Relaxed structures: Al0.8125Ga0.1875As0.3125P0.6875/ZnS0.25Se0.75 on GaAs0.375P0.625(110)

Each layer is strained to the substrate's lattice, and an alloy is one quasirandom cell.

Bulk Al0.8125Ga0.1875As0.3125P0.6875, strained in its (110) plane (13 Al, 5 As, 3 Ga and 11 P atoms), relaxed in r2SCAN+rVV10:
32
Lattice="7.8008 0 0 0 11.032 0 0 0 7.8135" pbc="T T T"
As 1.946 4.134 0.991
As 5.855 4.137 0.992
Al 0.003 5.591 0.979
Al 3.898 5.562 1.026
P 1.952 9.648 0.991
P 5.849 9.649 0.991
Al 0.006 10.99 1.024
Al 3.893 11.019 0.98
P 0.009 1.347 2.935
P 3.891 1.343 2.937
Al 5.854 2.675 2.931
P 0.006 6.93 2.938
P 3.894 6.934 2.939
Al 1.952 8.284 2.934
Al 5.849 8.276 2.94
Al 1.946 2.716 2.972
Ga 3.862 5.527 4.836
Ga 0 10.987 4.836
P 1.949 4.141 4.868
As 5.852 4.134 4.869
Ga 0.039 5.554 4.881
P 1.951 9.652 4.869
P 5.85 9.652 4.869
Al 3.9 11.011 4.88
As 0.009 1.348 6.832
P 3.89 1.34 6.829
Al 5.806 2.721 6.836
Al 1.993 2.762 6.792
P 0.007 6.929 6.829
As 3.895 6.933 6.829
Al 1.907 8.33 6.833
Al 5.895 8.322 6.827

Bulk ZnS0.25Se0.75, strained in its (110) plane (4 S, 12 Se and 16 Zn atoms), relaxed in r2SCAN+rVV10:
32
Lattice="7.8008 0 0 0 11.032 0 0 0 7.9556" pbc="T T T"
S 1.942 4.111 1.007
Se 5.857 4.109 1.007
Zn 0.063 5.484 0.993
Zn 3.835 5.476 1
S 1.936 9.659 1.004
Se 5.864 9.667 1.005
Zn 3.837 10.992 0.998
Zn 0.063 0.017 1.056
Zn 1.893 2.764 2.922
S 0.033 1.353 2.975
Se 3.872 1.355 2.976
Zn 5.913 2.677 2.981
Se 0.036 6.9 2.97
Se 3.864 6.902 2.97
Zn 5.851 8.266 2.976
Zn 1.949 8.395 2.983
Zn 0.068 0.025 4.909
Se 1.944 4.104 4.962
Se 5.857 4.106 4.959
Zn 0.007 5.541 4.974
Zn 3.893 5.534 4.968
S 1.935 9.659 4.963
Se 5.863 9.664 4.962
Zn 3.831 11 4.969
Se 0.03 1.344 6.968
Se 3.871 1.349 6.968
Zn 5.853 2.733 6.963
Zn 1.947 2.817 7.024
Se 0.034 6.905 6.975
Se 3.867 6.907 6.975
Zn 5.857 8.29 6.968
Zn 1.943 8.408 6.961

A superlattice of the two layers (26 Al, 10 As, 6 Ga, 22 P, 8 S, 24 Se and 32 Zn atoms), relaxed in r2SCAN:
128
Lattice="7.8008 0 0 0 11.032 0 0 0 31.5381" pbc="T T T"
As 1.951 4.181 1.011
As 5.85 4.183 0.979
Al 3.897 5.59 1.049
P 1.952 9.695 1.002
P 5.85 9.704 1.049
Al 0.004 5.585 1.08
Al 0.008 11.01 1.057
Al 3.894 11.014 1.09
P 0.011 1.419 2.927
Al 5.853 2.75 2.933
P 3.895 7 2.934
Al 1.951 8.351 2.946
P 3.891 1.419 2.97
Al 1.948 2.79 2.996
P 0.007 6.998 2.972
Al 5.85 8.342 2.977
Ga 0.001 0.023 4.837
Ga 3.862 5.59 4.837
Al 3.901 0.046 4.904
P 1.949 4.205 4.896
As 5.854 4.196 4.884
Ga 0.039 5.617 4.907
P 1.953 9.717 4.884
P 5.849 9.719 4.899
As 0.011 1.416 6.837
P 3.89 1.41 6.846
Al 1.994 2.829 6.819
P 0.008 6.997 6.845
As 3.896 6.997 6.832
Al 1.909 8.397 6.85
Al 5.895 8.387 6.849
Al 5.807 2.788 6.856
Al 0.007 0.029 8.845
Al 3.893 0.055 8.801
As 1.946 4.198 8.833
As 5.856 4.202 8.828
Al 3.898 5.628 8.844
Al 0.004 5.656 8.8
P 1.952 9.718 8.822
P 5.849 9.722 8.816
P 0.005 7.006 10.744
P 3.896 7.008 10.749
P 0.008 1.408 10.763
P 3.893 1.408 10.751
Al 5.855 2.743 10.773
Al 1.946 2.775 10.813
Al 1.953 8.356 10.767
Al 5.848 8.354 10.76
Ga 3.854 5.606 12.645
Ga 0.006 0.028 12.675
Al 3.895 0.058 12.696
P 1.948 4.214 12.703
As 5.85 4.21 12.714
Ga 0.044 5.625 12.672
P 1.955 9.718 12.717
P 5.847 9.721 12.699
P 3.869 1.429 14.619
Al 5.81 2.737 14.643
Al 1.983 2.831 14.622
P 0.026 6.955 14.623
Al 5.894 8.281 14.572
Al 1.91 8.351 14.649
As 0.024 1.416 14.67
As 3.878 6.948 14.665
Zn 3.829 0.012 16.456
Zn 0.062 5.538 16.459
Zn 0.066 0.025 16.615
S 1.934 4.063 16.588
Zn 3.835 5.482 16.558
S 1.942 9.609 16.614
Se 5.854 9.627 16.593
Se 5.865 4.078 16.655
Zn 1.892 2.68 18.516
S 0.033 1.274 18.603
Se 3.873 1.272 18.555
Zn 5.913 2.594 18.607
Se 0.035 6.825 18.553
Se 3.865 6.825 18.599
Zn 5.848 8.192 18.571
Zn 1.951 8.311 18.605
Zn 0.067 10.988 20.532
Se 1.94 4.027 20.555
Se 5.861 4.036 20.572
Zn 0.01 5.478 20.569
Zn 3.891 5.452 20.591
S 1.936 9.592 20.571
Se 5.862 9.593 20.56
Zn 3.831 10.937 20.564
Se 0.027 1.267 22.592
Se 3.874 1.273 22.579
Zn 1.946 2.738 22.625
Zn 5.855 2.665 22.576
Se 0.035 6.834 22.581
Se 3.865 6.832 22.595
Zn 5.855 8.216 22.573
Zn 1.945 8.339 22.569
S 1.94 4.039 24.563
Se 5.859 4.043 24.573
Zn 0.065 5.422 24.566
Zn 3.834 5.403 24.579
S 1.939 9.581 24.573
Se 5.86 9.583 24.579
Zn 3.837 10.918 24.576
Zn 0.061 10.96 24.633
S 0.033 1.279 26.544
Zn 5.914 2.607 26.539
Zn 1.892 2.695 26.479
Se 3.873 1.283 26.56
Se 0.036 6.821 26.56
Se 3.864 6.818 26.558
Zn 5.849 8.186 26.558
Zn 1.951 8.312 26.552
Se 1.937 4.021 28.526
Se 5.864 4.024 28.521
S 1.936 9.582 28.522
Se 5.864 9.58 28.547
Zn 3.837 10.91 28.549
Zn 0.062 10.964 28.463
Zn 3.897 5.435 28.555
Zn 0.004 5.47 28.581
Se 0.008 1.274 30.529
Se 3.891 6.895 30.531
Se 3.894 1.278 30.566
Zn 1.946 2.772 30.623
Zn 5.855 2.76 30.6
Se 0.01 6.9 30.567
Zn 1.949 8.421 30.589
Zn 5.851 8.376 30.685
